Relaxed surfaces of Ba3Mn2As2Te2 (R-3m)

Miller indices refer to the conventional cell with roughly a = 4.6 Å, c = 48.8 Å. A slab's termination, or an adsorbate's site, needn't be the most stable one. Unless it was free, the lattice is the bulk crystal's, which may come from another functional.

A (10-17) slab (6 As, 9 Ba, 6 Mn and 6 Te atoms), relaxed in r2SCAN with the first 9 atoms held:
27
Lattice="4.6108 0 0 -2.3054 18.6543 0 0 0 24.7497" pbc="T T F"
Mn 2.305 9.756 11.359
As 0 11.074 12.136
Ba 2.305 13.538 12.252
Te 0 16.095 12.314
Ba 0 0 12.375
Te 2.305 2.559 12.436
Ba 0 5.116 12.498
As 2.305 7.581 12.613
Mn 0 8.898 13.39
Te 2.305 14.015 8.642
Te 0 0.463 8.831
Mn 0 7.941 8.755
As 2.305 9.103 8.816
Ba 0 11.538 8.795
Ba 0 16.529 8.848
Ba 2.305 3.034 9.024
As 0 5.57 9.33
Mn 2.305 6.819 10.032
Mn 0 11.835 14.717
As 2.305 13.085 15.42
Ba 0 15.62 15.725
Ba 2.305 2.125 15.902
As 0 9.552 15.934
Te 2.305 18.191 15.919
Ba 2.305 7.117 15.955
Mn 2.305 10.714 15.999
Te 0 4.639 16.109

A (10-14) slab (6 As, 9 Ba, 6 Mn and 6 Te atoms, net moment 1.3 μB), relaxed in r2SCAN with the first 11 atoms held:
27
Lattice="4.6108 0 0 0 17.0153 0 0 0 27.3493" pbc="T T F"
Ba 2.305 10.782 11.693
Mn 0 6.007 11.864
Te 0 13.273 12.273
Ba 2.305 15.766 12.853
Te 0 1.244 13.433
Mn 0 8.509 13.843
Ba 2.305 3.735 14.014
As 0 6.124 14.628
As 2.305 9.641 14.871
Ba 0 12.031 15.485
Mn 2.305 7.256 15.657
Ba 0 9.284 8.084
Te 2.305 11.739 8.2
Ba 0 14.297 8.984
Te 2.305 16.856 9.387
Ba 0 2.34 10.215
Mn 2.305 7.308 10.684
As 2.305 4.881 10.943
As 0 8.449 11.173
Te 2.305 14.591 16.064
Ba 0 16.974 16.763
Te 2.305 2.397 17.347
Mn 2.305 9.612 17.518
Ba 0 4.785 17.791
As 2.305 7.117 18.243
As 0 10.484 18.173
Mn 0 8.131 18.585

A (1 0 -1 10) slab (8 As, 12 Ba, 8 Mn and 8 Te atoms, net moment 1.1 μB), relaxed in r2SCAN with the first 13 atoms held:
36
Lattice="4.6108 0 0 0 20.9365 0 0 0 28.3842" pbc="T T F"
As 2.305 7.516 12.579
Ba 0 5.066 12.872
Mn 0 8.944 13.127
Te 2.305 2.534 13.233
Ba 0 0 13.596
Te 2.305 18.403 13.958
Mn 0 11.993 14.065
Ba 0 15.87 14.32
As 2.305 13.42 14.613
As 0 10.055 15.661
Ba 2.305 7.605 15.954
Mn 2.305 11.482 16.209
Te 0 5.072 16.316
As 2.305 8.551 8.775
Mn 0 7.547 8.875
Ba 2.305 2.57 9.75
As 0 5.15 9.652
Te 0 20.873 10.078
Mn 2.305 6.428 10.182
Ba 2.305 18.274 10.433
Te 0 15.765 10.745
Mn 2.305 9.555 11.111
Ba 2.305 13.242 11.156
As 0 10.928 11.624
Ba 2.305 2.593 16.701
Mn 2.305 14.545 16.999
Te 0 20.932 17.247
Ba 2.305 18.292 17.391
As 0 15.914 17.518
Mn 0 13.711 18.539
As 2.305 12.563 18.627
Ba 0 10.219 18.991
Te 2.305 7.842 19.611
Ba 0 5.427 19.757
Te 2.305 2.923 20.343
Ba 0 0.546 20.525
